Relaxed point defects in Ni2Si3 (P63/mmc)

Each is one defect in a periodic cell, named by the atoms that it adds and removes. Nearby atoms may have rearranged, and its site needn't be the most stable one. Unless it was free, the lattice is the bulk crystal's, which may come from another functional.

One interstitial S atom (Ni28SSi42), relaxed in r2SCAN with the lattice free:
71
Lattice="9.2064 -3.1874 0.0513 1.8356 -9.5785 -0.026 -0.0792 -0.046 -11.1153" pbc="T T T"
Si 9.123 -11.754 -10.371
Si 1.761 -5.372 -10.389
Si 7.345 -8.603 -10.295
Si 9.12 -5.354 -10.335
Si 5.46 -5.302 -10.288
Si 3.597 -2.2 -10.347
S 3.755 -8.471 -10.154
Ni 1.799 -7.512 -9.568
Ni 7.272 -10.719 -9.49
Ni 9.16 -7.48 -9.479
Ni 3.585 -4.325 -9.48
Ni 1.775 -1.062 -9.533
Ni 5.546 -7.44 -9.377
Ni 7.323 -4.263 -9.445
Si 9.16 -9.631 -8.337
Si 1.769 -3.203 -8.336
Si 5.505 -9.635 -8.173
Si 3.619 -6.373 -8.155
Si 7.324 -6.413 -8.245
Si 5.453 -3.234 -8.25
Si 9.097 -3.256 -8.113
Ni 1.769 -7.494 -7.153
Ni 7.331 -10.677 -7.109
Ni 5.435 -7.503 -7.062
Ni 9.142 -7.5 -7.113
Ni 3.611 -4.267 -7.098
Ni 7.279 -4.32 -7.062
Ni 1.779 -1.106 -7.123
Si 9.137 -11.76 -6.262
Si 3.58 -8.575 -6.261
Si 1.765 -5.363 -6.29
Si 3.626 -2.159 -6.26
Si 7.307 -8.556 -6.245
Si 5.438 -5.364 -6.238
Si 9.142 -5.379 -6.247
Si 5.421 -7.51 -4.872
Si 7.273 -10.679 -4.827
Si 1.734 -7.489 -4.85
Si 9.116 -7.503 -4.82
Si 3.605 -4.321 -4.817
Si 7.288 -4.305 -4.783
Si 1.773 -1.131 -4.821
Ni 9.081 -11.735 -3.972
Ni 1.722 -5.364 -3.992
Ni 9.136 -5.405 -3.957
Ni 3.603 -2.223 -3.961
Ni 3.515 -8.606 -3.933
Ni 7.294 -8.551 -3.929
Ni 5.469 -5.366 -3.923
Si 8.982 -3.32 -2.956
Si 5.66 -9.827 -2.863
Si 3.543 -6.151 -2.866
Si 7.377 -6.399 -2.764
Si 1.768 -3.21 -2.752
Si 5.473 -3.247 -2.754
Si 9.156 -9.624 -2.714
Ni 5.268 -7.607 -2.577
Ni 9.123 -11.752 -1.58
Si 3.456 -8.645 -1.623
Ni 9.123 -5.352 -1.555
Ni 1.802 -5.298 -1.587
Ni 3.68 -2.178 -1.555
Ni 7.363 -8.547 -1.511
Ni 5.514 -5.327 -1.508
Si 1.664 -7.391 -0.767
Si 7.329 -10.671 -0.67
Si 9.177 -7.448 -0.655
Si 3.665 -4.283 -0.669
Si 1.808 -1.241 -0.728
Si 7.341 -4.263 -0.638
Si 5.687 -7.362 -0.444
